Relaxed surfaces of Ag5Al (P-62m)

Miller indices refer to the conventional cell with roughly a = 5.1 Å, c = 4.7 Å. A slab's termination, or an adsorbate's site, needn't be the most stable one. Unless it was free, the lattice is the bulk crystal's, which may come from another functional.

A (0001) slab (10 Ag and 2 Al atoms), relaxed in r2SCAN with the first 6 atoms held:
12
Lattice="4.9684 0 0 -2.4842 4.3028 0 0 0 21.4887" pbc="T T F"
Ag 1.636 0 5.931
Ag -0.818 1.417 5.931
Ag 1.666 2.886 5.931
Al 0 0 8.313
Ag 2.484 1.434 8.313
Ag 0 2.869 8.313
Ag 1.625 0 10.681
Ag -0.813 1.408 10.681
Ag 1.672 2.895 10.681
Al 0 0 12.987
Ag 2.484 1.434 13.1
Ag 0 2.869 13.1

A (0001) slab with O added as an adsorbate (30 Ag, 6 Al and 1 O atoms), relaxed in r2SCAN with the first 18 atoms held:
37
Lattice="0 8.6056 0 -7.4527 4.3028 0 0 0 21.4887" pbc="T T F"
Ag -0.818 1.417 5.931
Ag -3.302 2.886 5.931
Ag -5.816 4.303 5.931
Ag -0.848 4.303 5.931
Ag -3.302 5.72 5.931
Ag -5.787 7.189 5.931
Ag -0.818 7.189 5.931
Ag -3.332 8.606 5.931
Ag -5.787 10.023 5.931
Al 0 0 8.313
Ag -2.484 1.434 8.313
Ag -4.968 2.869 8.313
Ag 0 2.869 8.313
Al -2.484 4.303 8.313
Ag -4.968 5.737 8.313
Ag 0 5.737 8.313
Ag -2.484 7.171 8.313
Al -4.968 8.606 8.313
Ag -3.305 2.882 10.621
Ag -0.872 4.265 10.641
Ag -3.324 5.68 10.641
Ag -0.827 7.173 10.632
Ag -3.367 8.589 10.609
Ag -5.783 9.984 10.609
Ag -0.81 1.383 10.682
Ag -5.85 4.293 10.682
Ag -5.799 7.167 10.727
Al -2.478 4.313 12.891
Al -0.145 8.354 12.94
Al -4.957 8.625 12.931
Ag -0.004 5.683 13.026
Ag -2.529 7.14 13.026
Ag -2.549 10.011 13.012
Ag -4.961 11.403 13.012
Ag -0.115 2.935 13.162
Ag -4.853 5.67 13.162
O -6.904 5.253 13.924

A (0001) slab with O added as an adsorbate (30 Ag, 6 Al and 1 O atoms), relaxed in r2SCAN with the first 18 atoms held:
37
Lattice="0 8.6056 0 -7.4527 4.3028 0 0 0 21.4887" pbc="T T F"
Ag -0.818 1.417 5.931
Ag -3.302 2.886 5.931
Ag -5.816 4.303 5.931
Ag -0.848 4.303 5.931
Ag -3.302 5.72 5.931
Ag -5.787 7.189 5.931
Ag -0.818 7.189 5.931
Ag -3.332 8.606 5.931
Ag -5.787 10.023 5.931
Al 0 0 8.313
Ag -2.484 1.434 8.313
Ag -4.968 2.869 8.313
Ag 0 2.869 8.313
Al -2.484 4.303 8.313
Ag -4.968 5.737 8.313
Ag 0 5.737 8.313
Ag -2.484 7.171 8.313
Al -4.968 8.606 8.313
Ag -0.913 4.303 10.592
Ag -3.386 8.606 10.588
Ag -0.835 1.415 10.661
Ag -3.356 2.908 10.66
Ag -5.878 4.303 10.679
Ag -3.356 5.698 10.66
Ag -5.805 7.192 10.675
Ag -0.835 7.19 10.661
Ag -5.805 10.019 10.675
Al -2.524 4.303 12.912
Al -4.976 8.606 12.934
Al -0.386 8.606 12.928
Ag -0.094 2.914 13.018
Ag -0.094 5.692 13.018
Ag -2.598 7.146 13.042
Ag -2.598 10.065 13.042
Ag -5.001 5.83 13.175
Ag -5.001 11.381 13.175
O -6.455 4.303 13.913

A (0001) slab with O2H added as an adsorbate (30 Ag, 6 Al, 1 H and 2 O atoms), relaxed in r2SCAN with the first 18 atoms held:
39
Lattice="0 8.6056 0 -7.4527 4.3028 0 0 0 21.4887" pbc="T T F"
Ag -0.818 1.417 5.931
Ag -3.302 2.886 5.931
Ag -5.816 4.303 5.931
Ag -0.848 4.303 5.931
Ag -3.302 5.72 5.931
Ag -5.787 7.189 5.931
Ag -0.818 7.189 5.931
Ag -3.332 8.606 5.931
Ag -5.787 10.023 5.931
Al 0 0 8.313
Ag -2.484 1.434 8.313
Ag -4.968 2.869 8.313
Ag 0 2.869 8.313
Al -2.484 4.303 8.313
Ag -4.968 5.737 8.313
Ag 0 5.737 8.313
Ag -2.484 7.171 8.313
Al -4.968 8.606 8.313
Ag -3.275 2.881 10.64
Ag -5.81 4.303 10.638
Ag -0.862 4.286 10.623
Ag -3.285 5.688 10.596
Ag -5.772 7.207 10.637
Ag -5.776 10.006 10.63
Ag -0.791 1.377 10.739
Ag -0.823 7.192 10.659
Ag -3.345 8.608 10.653
Al -2.484 4.3 12.928
Al -7.286 12.683 12.906
Ag -4.935 5.728 12.992
Ag -2.52 7.113 12.999
Ag -7.409 7.266 13.016
Al -4.961 8.612 12.968
Ag -4.935 2.849 13.076
Ag -7.447 10.02 13.065
Ag -2.565 10.053 13.06
O -0.515 0.73 14.273
O -0.454 8.51 15.513
H -7.414 4.817 16.079

A (11-20) slab (20 Ag and 4 Al atoms), relaxed in r2SCAN with the first 12 atoms held:
24
Lattice="4.7258 0 0 0 8.6056 0 0 0 22.7175" pbc="T T F"
Ag 2.363 0 5.978
Ag 2.363 2.9 6.017
Ag 2.363 5.706 6.017
Ag 0 1.465 6.763
Al 0 4.303 6.77
Ag 0 7.141 6.763
Ag 2.363 4.303 8.434
Ag 2.363 1.402 8.489
Ag 2.363 7.203 8.489
Al 0 0 9.299
Ag 0 2.869 9.299
Ag 0 5.737 9.299
Ag 2.363 0 10.952
Ag 2.363 2.907 11.019
Ag 2.363 5.699 11.019
Ag 0 1.432 11.708
Ag 0 7.174 11.708
Al 0 4.303 11.804
Ag 2.363 4.303 13.513
Ag 2.363 1.377 13.611
Ag 2.363 7.229 13.611
Al 0 0 14.015
Ag 0 2.852 14.143
Ag 0 5.753 14.143

A (11-20) slab (20 Ag and 4 Al atoms), relaxed in r2SCAN with the first 12 atoms held:
24
Lattice="4.7258 0 0 0 8.6056 0 0 0 22.7175" pbc="T T F"
Ag 0 2.869 6.044
Ag 0 5.737 6.044
Al 0 0 6.152
Ag 2.363 1.378 6.599
Ag 2.363 7.227 6.599
Ag 2.363 4.303 6.747
Ag 0 1.434 8.434
Al 0 4.303 8.434
Ag 0 7.171 8.434
Ag 2.363 2.9 9.244
Ag 2.363 5.705 9.244
Ag 2.363 0 9.299
Al 0 0 10.875
Ag 0 2.876 10.918
Ag 0 5.73 10.918
Ag 2.363 1.401 11.748
Ag 2.363 7.205 11.748
Ag 2.363 4.303 11.781
Ag 0 1.464 13.451
Al 0 4.303 13.452
Ag 0 7.142 13.451
Ag 2.363 2.901 14.203
Ag 2.363 5.704 14.203
Ag 2.363 0 14.252

A (11-20) slab with O added as an adsorbate (40 Ag, 8 Al and 1 O atoms), relaxed in r2SCAN with the first 24 atoms held:
49
Lattice="-9.4516 0 0 -4.7258 -8.6056 0 0 0 22.7175" pbc="T T F"
Ag -11.814 -5.706 6.017
Ag -7.089 -5.706 6.017
Ag -7.089 -2.9 6.017
Ag -2.363 -2.9 6.017
Ag -7.089 0 5.978
Ag -2.363 0 5.978
Ag -9.452 -7.141 6.763
Ag -4.726 -7.141 6.763
Al -9.452 -4.303 6.77
Al -4.726 -4.303 6.77
Ag -9.452 -1.465 6.763
Ag -4.726 -1.465 6.763
Ag -7.089 -4.303 8.434
Ag -2.363 -4.303 8.434
Ag -11.814 -7.203 8.489
Ag -7.089 -7.203 8.489
Ag -7.089 -1.402 8.489
Ag -2.363 -1.402 8.489
Ag -9.452 -5.737 9.299
Ag -4.726 -5.737 9.299
Ag -9.452 -2.869 9.299
Ag -4.726 -2.869 9.299
Al -4.726 0 9.299
Al 0 0 9.299
Ag -11.837 -8.595 10.948
Ag -7.104 -8.602 10.946
Ag -11.842 -5.702 11.018
Ag -7.099 -5.707 11.011
Ag -7.087 -2.919 10.986
Ag -2.342 -2.901 11.014
Ag -9.496 -7.177 11.713
Ag -9.435 -1.405 11.744
Ag -4.722 -1.446 11.697
Ag -4.738 -7.17 11.754
Al -9.456 -4.317 11.804
Al -4.717 -4.315 11.859
Ag -7.073 -7.227 13.525
Ag -11.77 -4.298 13.493
Ag -7.065 -4.307 13.497
Ag -7.055 -1.439 13.511
Ag -11.68 -7.25 13.628
Ag -2.35 -1.407 13.636
Al -4.642 -0.029 14.011
Ag -9.386 -5.76 14.161
Ag -4.713 -5.638 14.193
Ag -9.421 -2.91 14.158
Ag -4.701 -2.826 14.174
Al -9.523 -0.238 14.205
O -13.484 -7.557 15.006

A (11-20) slab with O added as an adsorbate (40 Ag, 8 Al and 1 O atoms), relaxed in r2SCAN with the first 24 atoms held:
49
Lattice="-9.4516 0 0 -4.7258 -8.6056 0 0 0 22.7175" pbc="T T F"
Ag -11.814 -5.706 6.017
Ag -7.089 -5.706 6.017
Ag -7.089 -2.9 6.017
Ag -2.363 -2.9 6.017
Ag -7.089 0 5.978
Ag -2.363 0 5.978
Ag -9.452 -7.141 6.763
Ag -4.726 -7.141 6.763
Al -9.452 -4.303 6.77
Al -4.726 -4.303 6.77
Ag -9.452 -1.465 6.763
Ag -4.726 -1.465 6.763
Ag -7.089 -4.303 8.434
Ag -2.363 -4.303 8.434
Ag -11.814 -7.203 8.489
Ag -7.089 -7.203 8.489
Ag -7.089 -1.402 8.489
Ag -2.363 -1.402 8.489
Ag -9.452 -5.737 9.299
Ag -4.726 -5.737 9.299
Ag -9.452 -2.869 9.299
Ag -4.726 -2.869 9.299
Al -4.726 0 9.299
Al 0 0 9.299
Ag -11.802 -5.695 10.993
Ag -7.101 -5.695 10.993
Ag -7.075 -2.901 11.013
Ag -2.377 -2.901 11.013
Ag -7.08 -0.011 10.951
Ag -2.372 -0.011 10.951
Ag -9.452 -7.2 11.748
Ag -4.726 -7.163 11.687
Ag -9.452 -1.427 11.701
Al -9.452 -4.283 11.798
Ag -4.726 -1.438 11.763
Al -4.726 -4.31 11.865
Ag -11.79 -4.3 13.487
Ag -7.113 -4.3 13.487
Ag -11.821 -7.184 13.564
Ag -7.082 -7.184 13.564
Ag -7.094 -1.372 13.568
Ag -2.357 -1.372 13.568
Al -4.726 -8.58 14.013
Al -9.452 -8.269 14.239
Ag -4.726 -5.8 14.172
Ag -9.452 -5.657 14.164
Ag -4.726 -3.016 14.177
Ag -9.452 -2.802 14.158
O -4.726 -1.103 15.105

A (11-20) slab with O added as an adsorbate (40 Ag, 8 Al and 1 O atoms), relaxed in r2SCAN with the first 24 atoms held:
49
Lattice="-9.4516 0 0 -4.7258 -8.6056 0 0 0 22.7175" pbc="T T F"
Ag -9.452 -5.737 6.044
Ag -4.726 -5.737 6.044
Ag -9.452 -2.869 6.044
Ag -4.726 -2.869 6.044
Al -4.726 0 6.152
Al 0 0 6.152
Ag -11.814 -7.227 6.599
Ag -7.089 -7.227 6.599
Ag -7.089 -1.378 6.599
Ag -2.363 -1.378 6.599
Ag -7.089 -4.303 6.747
Ag -2.363 -4.303 6.747
Ag -9.452 -7.171 8.434
Ag -4.726 -7.171 8.434
Al -9.452 -4.303 8.434
Al -4.726 -4.303 8.434
Ag -9.452 -1.434 8.434
Ag -4.726 -1.434 8.434
Ag -11.814 -5.705 9.244
Ag -7.089 -5.705 9.244
Ag -7.089 -2.9 9.244
Ag -2.363 -2.9 9.244
Ag -7.089 0 9.299
Ag -2.363 0 9.299
Al -4.726 -8.602 10.901
Ag -9.452 -5.715 10.9
Ag -4.726 -5.728 10.91
Ag -9.452 -2.867 10.904
Ag -4.726 -2.888 10.91
Al -4.726 -0.017 10.894
Ag -7.081 -1.385 11.741
Ag -2.371 -1.385 11.741
Ag -11.779 -7.178 11.76
Ag -7.124 -7.178 11.76
Ag -11.803 -4.298 11.821
Ag -7.101 -4.298 11.821
Ag -4.726 -7.362 13.32
Al -4.726 -4.088 13.417
Ag -9.452 -1.522 13.445
Ag -9.452 -7.13 13.467
Al -9.452 -4.351 13.498
Ag -4.726 -1.436 13.487
Ag -7.137 -2.858 14.228
Ag -2.315 -2.858 14.228
Ag -7.051 -0.014 14.241
Ag -2.4 -0.014 14.241
Ag -11.768 -5.697 14.285
Ag -7.135 -5.697 14.285
O -4.726 -5.427 14.498

A (11-20) slab with O added as an adsorbate (40 Ag, 8 Al and 1 O atoms), relaxed in r2SCAN with the first 24 atoms held:
49
Lattice="-9.4516 0 0 -4.7258 -8.6056 0 0 0 22.7175" pbc="T T F"
Ag -9.452 -5.737 6.044
Ag -4.726 -5.737 6.044
Ag -9.452 -2.869 6.044
Ag -4.726 -2.869 6.044
Al -4.726 0 6.152
Al 0 0 6.152
Ag -11.814 -7.227 6.599
Ag -7.089 -7.227 6.599
Ag -7.089 -1.378 6.599
Ag -2.363 -1.378 6.599
Ag -7.089 -4.303 6.747
Ag -2.363 -4.303 6.747
Ag -9.452 -7.171 8.434
Ag -4.726 -7.171 8.434
Al -9.452 -4.303 8.434
Al -4.726 -4.303 8.434
Ag -9.452 -1.434 8.434
Ag -4.726 -1.434 8.434
Ag -11.814 -5.705 9.244
Ag -7.089 -5.705 9.244
Ag -7.089 -2.9 9.244
Ag -2.363 -2.9 9.244
Ag -7.089 0 9.299
Ag -2.363 0 9.299
Al -9.452 -8.594 10.881
Ag -4.726 -5.757 10.89
Ag -9.452 -5.737 10.902
Ag -9.452 -2.869 10.902
Ag -4.726 -2.849 10.89
Al -9.452 -0.012 10.881
Ag -11.788 -7.196 11.769
Ag -7.115 -7.196 11.769
Ag -11.774 -4.303 11.82
Ag -7.129 -4.303 11.82
Ag -7.115 -1.41 11.769
Ag -2.336 -1.41 11.769
Al -4.726 -4.303 13.11
Ag -4.726 -7.269 13.362
Ag -4.726 -1.336 13.362
Ag -9.452 -7.076 13.503
Al -9.452 -4.303 13.492
Ag -9.452 -1.53 13.503
Ag -11.833 -5.721 14.27
Ag -7.07 -5.721 14.27
Ag -7.07 -2.885 14.27
Ag -2.382 -2.885 14.27
Ag -7.089 0 14.255
Ag -2.363 0 14.255
O -4.726 -4.303 14.796

A (11-20) slab with O2H added as an adsorbate (40 Ag, 8 Al, 1 H and 2 O atoms), relaxed in r2SCAN with the first 24 atoms held:
51
Lattice="-9.4516 0 0 -4.7258 -8.6056 0 0 0 22.7175" pbc="T T F"
Ag -11.814 -5.706 6.017
Ag -7.089 -5.706 6.017
Ag -7.089 -2.9 6.017
Ag -2.363 -2.9 6.017
Ag -7.089 0 5.978
Ag -2.363 0 5.978
Ag -9.452 -7.141 6.763
Ag -4.726 -7.141 6.763
Al -9.452 -4.303 6.77
Al -4.726 -4.303 6.77
Ag -9.452 -1.465 6.763
Ag -4.726 -1.465 6.763
Ag -7.089 -4.303 8.434
Ag -2.363 -4.303 8.434
Ag -11.814 -7.203 8.489
Ag -7.089 -7.203 8.489
Ag -7.089 -1.402 8.489
Ag -2.363 -1.402 8.489
Ag -9.452 -5.737 9.299
Ag -4.726 -5.737 9.299
Ag -9.452 -2.869 9.299
Ag -4.726 -2.869 9.299
Al -4.726 0 9.299
Al 0 0 9.299
Ag -11.829 -8.604 10.93
Ag -7.075 -8.603 10.931
Ag -11.829 -5.691 11
Ag -7.074 -5.691 10.999
Ag -7.094 -2.904 11.007
Ag -2.358 -2.903 11.007
Ag -9.454 -7.179 11.675
Ag -4.726 -1.433 11.695
Ag -4.725 -7.171 11.82
Al -9.45 -4.317 11.802
Ag -9.452 -1.419 11.753
Al -4.725 -4.309 11.85
Ag -11.809 -7.2 13.532
Ag -7.09 -7.201 13.526
Ag -11.8 -4.283 13.501
Ag -7.091 -4.284 13.503
Ag -7.089 -1.374 13.578
Ag -2.351 -1.374 13.574
Al -9.446 -8.587 14.001
Ag -9.446 -5.77 14.129
Ag -9.444 -2.878 14.139
Ag -4.721 -5.646 14.183
Ag -4.72 -2.79 14.16
Al -9.431 -0.04 14.188
O -4.796 -8.414 15.948
O -4.755 -6.981 16.286
H -5.588 -6.901 16.774

A (11-20) slab with O2H added as an adsorbate (40 Ag, 8 Al, 1 H and 2 O atoms), relaxed in r2SCAN with the first 24 atoms held:
51
Lattice="-9.4516 0 0 -4.7258 -8.6056 0 0 0 22.7175" pbc="T T F"
Ag -11.814 -5.706 6.017
Ag -7.089 -5.706 6.017
Ag -7.089 -2.9 6.017
Ag -2.363 -2.9 6.017
Ag -7.089 0 5.978
Ag -2.363 0 5.978
Ag -9.452 -7.141 6.763
Ag -4.726 -7.141 6.763
Al -9.452 -4.303 6.77
Al -4.726 -4.303 6.77
Ag -9.452 -1.465 6.763
Ag -4.726 -1.465 6.763
Ag -7.089 -4.303 8.434
Ag -2.363 -4.303 8.434
Ag -11.814 -7.203 8.489
Ag -7.089 -7.203 8.489
Ag -7.089 -1.402 8.489
Ag -2.363 -1.402 8.489
Ag -9.452 -5.737 9.299
Ag -4.726 -5.737 9.299
Ag -9.452 -2.869 9.299
Ag -4.726 -2.869 9.299
Al -4.726 0 9.299
Al 0 0 9.299
Ag -11.832 -8.604 10.934
Ag -7.082 -8.6 10.937
Ag -11.832 -5.69 10.998
Ag -7.077 -5.69 11
Ag -7.099 -2.902 11.009
Ag -2.365 -2.903 11.011
Ag -9.467 -7.179 11.678
Ag -9.458 -1.423 11.74
Ag -4.73 -1.439 11.706
Ag -4.727 -7.17 11.819
Al -9.456 -4.313 11.814
Al -4.734 -4.313 11.858
Ag -11.816 -7.202 13.526
Ag -7.121 -7.196 13.498
Ag -7.107 -4.282 13.507
Ag -2.361 -4.289 13.503
Ag -7.09 -1.378 13.592
Ag -2.361 -1.371 13.605
Al -9.456 -8.593 14.016
Ag -9.459 -5.768 14.138
Ag -4.743 -5.638 14.21
Ag -9.459 -2.873 14.159
Ag -4.73 -2.795 14.178
Al -9.44 -0.118 14.167
O -4.713 -7.682 15.614
O -5.474 -8.377 16.684
H -6.287 -7.851 16.688

A (0001) slab with S added as an adsorbate (30 Ag, 6 Al and 1 S atoms), relaxed in r2SCAN with the first 18 atoms held:
37
Lattice="0 8.6056 0 -7.4527 4.3028 0 0 0 21.4887" pbc="T T F"
Ag -0.818 1.417 5.931
Ag -3.302 2.886 5.931
Ag -5.816 4.303 5.931
Ag -0.848 4.303 5.931
Ag -3.302 5.72 5.931
Ag -5.787 7.189 5.931
Ag -0.818 7.189 5.931
Ag -3.332 8.606 5.931
Ag -5.787 10.023 5.931
Al 0 0 8.313
Ag -2.484 1.434 8.313
Ag -4.968 2.869 8.313
Ag 0 2.869 8.313
Al -2.484 4.303 8.313
Ag -4.968 5.737 8.313
Ag 0 5.737 8.313
Ag -2.484 7.171 8.313
Al -4.968 8.606 8.313
Ag -3.302 2.887 10.633
Ag -0.867 4.259 10.643
Ag -3.33 5.681 10.643
Ag -0.826 7.175 10.604
Ag -3.358 8.603 10.611
Ag -5.776 9.999 10.611
Ag -0.801 1.394 10.698
Ag -5.845 4.306 10.698
Ag -5.789 7.184 10.722
Al -2.465 4.336 12.893
Al -0.127 8.386 12.877
Al -4.931 8.67 12.927
Ag -2.51 7.166 12.992
Ag -7.445 10.015 12.992
Ag -2.52 10.041 13.033
Ag -4.949 11.444 13.033
Ag -0.077 2.969 13.167
Ag -4.843 5.72 13.167
S -6.892 5.274 14.589

A (0001) slab with S added as an adsorbate (30 Ag, 6 Al and 1 S atoms), relaxed in r2SCAN with the first 18 atoms held:
37
Lattice="0 8.6056 0 -7.4527 4.3028 0 0 0 21.4887" pbc="T T F"
Ag -0.818 1.417 5.931
Ag -3.302 2.886 5.931
Ag -5.816 4.303 5.931
Ag -0.848 4.303 5.931
Ag -3.302 5.72 5.931
Ag -5.787 7.189 5.931
Ag -0.818 7.189 5.931
Ag -3.332 8.606 5.931
Ag -5.787 10.023 5.931
Al 0 0 8.313
Ag -2.484 1.434 8.313
Ag -4.968 2.869 8.313
Ag 0 2.869 8.313
Al -2.484 4.303 8.313
Ag -4.968 5.737 8.313
Ag 0 5.737 8.313
Ag -2.484 7.171 8.313
Al -4.968 8.606 8.313
Ag -0.894 4.303 10.6
Ag -3.373 8.606 10.591
Ag -0.826 1.424 10.652
Ag -3.351 2.913 10.657
Ag -5.878 4.303 10.712
Ag -3.351 5.692 10.657
Ag -5.792 7.192 10.669
Ag -0.826 7.181 10.652
Ag -5.792 10.019 10.669
Al -2.482 4.303 12.904
Al -4.972 8.606 12.927
Al -0.345 8.606 12.877
Ag -0.065 2.903 13.03
Ag -0.065 5.703 13.03
Ag -2.579 7.152 13.018
Ag -2.579 10.059 13.018
Ag -4.975 5.805 13.146
Ag -4.975 11.406 13.146
S -6.428 4.303 14.589

A (0001) slab with S added as an adsorbate (30 Ag, 6 Al and 1 S atoms), relaxed in r2SCAN with the first 18 atoms held:
37
Lattice="0 8.6056 0 -7.4527 4.3028 0 0 0 21.4887" pbc="T T F"
Ag -0.818 1.417 5.931
Ag -3.302 2.886 5.931
Ag -5.816 4.303 5.931
Ag -0.848 4.303 5.931
Ag -3.302 5.72 5.931
Ag -5.787 7.189 5.931
Ag -0.818 7.189 5.931
Ag -3.332 8.606 5.931
Ag -5.787 10.023 5.931
Al 0 0 8.313
Ag -2.484 1.434 8.313
Ag -4.968 2.869 8.313
Ag 0 2.869 8.313
Al -2.484 4.303 8.313
Ag -4.968 5.737 8.313
Ag 0 5.737 8.313
Ag -2.484 7.171 8.313
Al -4.968 8.606 8.313
Ag -0.827 1.432 10.64
Ag -5.799 4.303 10.64
Ag -0.827 7.174 10.64
Ag -3.293 2.902 10.651
Ag -0.866 4.303 10.651
Ag -3.293 5.704 10.651
Ag -5.78 7.2 10.657
Ag -3.346 8.606 10.657
Ag -5.78 10.011 10.657
Al 0 0 12.651
Al -4.968 8.606 12.944
Al -2.484 4.303 12.953
Ag -2.508 1.452 13.068
Ag -4.941 2.856 13.068
Ag -0.003 2.898 13.068
Ag -4.941 5.749 13.068
Ag -0.003 5.707 13.068
Ag -2.508 7.154 13.068
S 0 0 14.766

A (0001) slab (30 Ag and 6 Al atoms), relaxed in r2SCAN with the first 18 atoms held:
36
Lattice="0 8.6056 0 -7.4527 4.3028 0 0 0 21.4887" pbc="T T F"
Ag -0.818 1.417 5.931
Ag -3.302 2.886 5.931
Ag -5.816 4.303 5.931
Ag -0.848 4.303 5.931
Ag -3.302 5.72 5.931
Ag -5.787 7.189 5.931
Ag -0.818 7.189 5.931
Ag -3.332 8.606 5.931
Ag -5.787 10.023 5.931
Al 0 0 8.313
Ag -2.484 1.434 8.313
Ag -4.968 2.869 8.313
Ag 0 2.869 8.313
Al -2.484 4.303 8.313
Ag -4.968 5.737 8.313
Ag 0 5.737 8.313
Ag -2.484 7.171 8.313
Al -4.968 8.606 8.313
Ag -0.813 1.403 10.643
Ag -3.297 2.9 10.643
Ag -5.837 4.303 10.644
Ag -0.867 4.303 10.644
Ag -3.297 5.706 10.643
Ag -5.78 7.203 10.643
Ag -0.813 7.202 10.643
Ag -3.349 8.606 10.644
Ag -5.78 10.008 10.643
Al -7.449 4.303 12.929
Al -2.486 4.303 12.927
Al -4.971 8.606 12.925
Ag -2.484 1.434 13.042
Ag -4.968 2.869 13.048
Ag -0.001 2.868 13.044
Ag -4.968 5.737 13.048
Ag -0.001 5.738 13.044
Ag -2.484 7.172 13.042

A (11-20) slab with S added as an adsorbate (40 Ag, 8 Al and 1 S atoms), relaxed in r2SCAN with the first 24 atoms held:
49
Lattice="-9.4516 0 0 -4.7258 -8.6056 0 0 0 22.7175" pbc="T T F"
Ag -11.814 -5.706 6.017
Ag -7.089 -5.706 6.017
Ag -7.089 -2.9 6.017
Ag -2.363 -2.9 6.017
Ag -7.089 0 5.978
Ag -2.363 0 5.978
Ag -9.452 -7.141 6.763
Ag -4.726 -7.141 6.763
Al -9.452 -4.303 6.77
Al -4.726 -4.303 6.77
Ag -9.452 -1.465 6.763
Ag -4.726 -1.465 6.763
Ag -7.089 -4.303 8.434
Ag -2.363 -4.303 8.434
Ag -11.814 -7.203 8.489
Ag -7.089 -7.203 8.489
Ag -7.089 -1.402 8.489
Ag -2.363 -1.402 8.489
Ag -9.452 -5.737 9.299
Ag -4.726 -5.737 9.299
Ag -9.452 -2.869 9.299
Ag -4.726 -2.869 9.299
Al -4.726 0 9.299
Al 0 0 9.299
Ag -11.826 -8.596 10.942
Ag -7.107 -8.585 10.948
Ag -11.818 -5.709 11.015
Ag -7.114 -5.694 11.016
Ag -7.072 -2.893 11.008
Ag -2.355 -2.918 10.983
Ag -4.766 -7.173 11.707
Ag -9.449 -1.441 11.694
Ag -4.701 -1.407 11.732
Ag -9.454 -7.167 11.788
Al -4.733 -4.314 11.795
Al -9.442 -4.324 11.859
Ag -11.783 -7.217 13.545
Ag -11.788 -4.289 13.494
Ag -7.059 -4.285 13.488
Ag -2.343 -1.41 13.512
Ag -6.981 -7.222 13.604
Ag -7.079 -1.404 13.626
Al -9.355 -0.012 13.991
Ag -4.657 -5.752 14.143
Ag -4.706 -2.897 14.131
Al -4.823 -0.167 14.14
Ag -9.444 -5.624 14.235
Ag -9.44 -2.8 14.168
S -8.545 -7.501 15.622

A (11-20) slab with S added as an adsorbate (40 Ag, 8 Al and 1 S atoms), relaxed in r2SCAN with the first 24 atoms held:
49
Lattice="-9.4516 0 0 -4.7258 -8.6056 0 0 0 22.7175" pbc="T T F"
Ag -9.452 -5.737 6.044
Ag -4.726 -5.737 6.044
Ag -9.452 -2.869 6.044
Ag -4.726 -2.869 6.044
Al -4.726 0 6.152
Al 0 0 6.152
Ag -11.814 -7.227 6.599
Ag -7.089 -7.227 6.599
Ag -7.089 -1.378 6.599
Ag -2.363 -1.378 6.599
Ag -7.089 -4.303 6.747
Ag -2.363 -4.303 6.747
Ag -9.452 -7.171 8.434
Ag -4.726 -7.171 8.434
Al -9.452 -4.303 8.434
Al -4.726 -4.303 8.434
Ag -9.452 -1.434 8.434
Ag -4.726 -1.434 8.434
Ag -11.814 -5.705 9.244
Ag -7.089 -5.705 9.244
Ag -7.089 -2.9 9.244
Ag -2.363 -2.9 9.244
Ag -7.089 0 9.299
Ag -2.363 0 9.299
Ag -9.452 -5.747 10.892
Ag -4.726 -5.746 10.891
Ag -9.452 -2.898 10.886
Ag -4.726 -2.889 10.931
Al -9.452 -0.006 10.872
Al -4.726 -0.025 10.906
Ag -11.814 -7.229 11.746
Ag -7.089 -7.229 11.746
Ag -7.119 -1.429 11.749
Ag -2.333 -1.429 11.749
Ag -11.796 -4.302 11.829
Ag -7.108 -4.302 11.829
Al -4.726 -4.478 13.321
Ag -4.726 -1.273 13.345
Ag -9.452 -7.093 13.442
Ag -9.452 -1.447 13.419
Ag -4.726 -7.162 13.462
Al -9.452 -4.259 13.477
Ag -11.854 -8.583 14.239
Ag -7.049 -8.583 14.239
Ag -11.756 -5.747 14.217
Ag -7.147 -5.747 14.217
Ag -7.224 -2.895 14.324
Ag -2.228 -2.895 14.324
S -4.726 -3.135 15.127

A (11-20) slab with S added as an adsorbate (40 Ag, 8 Al and 1 S atoms), relaxed in r2SCAN with the first 24 atoms held:
49
Lattice="-9.4516 0 0 -4.7258 -8.6056 0 0 0 22.7175" pbc="T T F"
Ag -9.452 -5.737 6.044
Ag -4.726 -5.737 6.044
Ag -9.452 -2.869 6.044
Ag -4.726 -2.869 6.044
Al -4.726 0 6.152
Al 0 0 6.152
Ag -11.814 -7.227 6.599
Ag -7.089 -7.227 6.599
Ag -7.089 -1.378 6.599
Ag -2.363 -1.378 6.599
Ag -7.089 -4.303 6.747
Ag -2.363 -4.303 6.747
Ag -9.452 -7.171 8.434
Ag -4.726 -7.171 8.434
Al -9.452 -4.303 8.434
Al -4.726 -4.303 8.434
Ag -9.452 -1.434 8.434
Ag -4.726 -1.434 8.434
Ag -11.814 -5.705 9.244
Ag -7.089 -5.705 9.244
Ag -7.089 -2.9 9.244
Ag -2.363 -2.9 9.244
Ag -7.089 0 9.299
Ag -2.363 0 9.299
Al -4.727 -8.594 10.872
Ag -9.465 -5.732 10.9
Ag -4.716 -5.731 10.924
Ag -9.465 -2.873 10.9
Ag -4.716 -2.875 10.924
Al -4.727 -0.012 10.872
Ag -7.087 -7.209 11.742
Ag -7.087 -1.396 11.742
Ag -11.821 -7.19 11.757
Ag -7.138 -4.303 11.777
Ag -2.371 -4.303 11.849
Ag -2.369 -1.415 11.757
Al -4.917 -4.303 13.307
Ag -9.463 -7.182 13.401
Ag -4.719 -7.17 13.415
Al -9.434 -4.303 13.432
Ag -9.463 -1.424 13.401
Ag -4.719 -1.436 13.415
Ag -7.088 -8.583 14.24
Ag -7.18 -5.726 14.197
Ag -7.18 -2.88 14.197
Ag -7.088 -0.023 14.24
Ag -11.642 -5.771 14.316
Ag -2.19 -2.834 14.316
S -3.972 -4.303 15.325
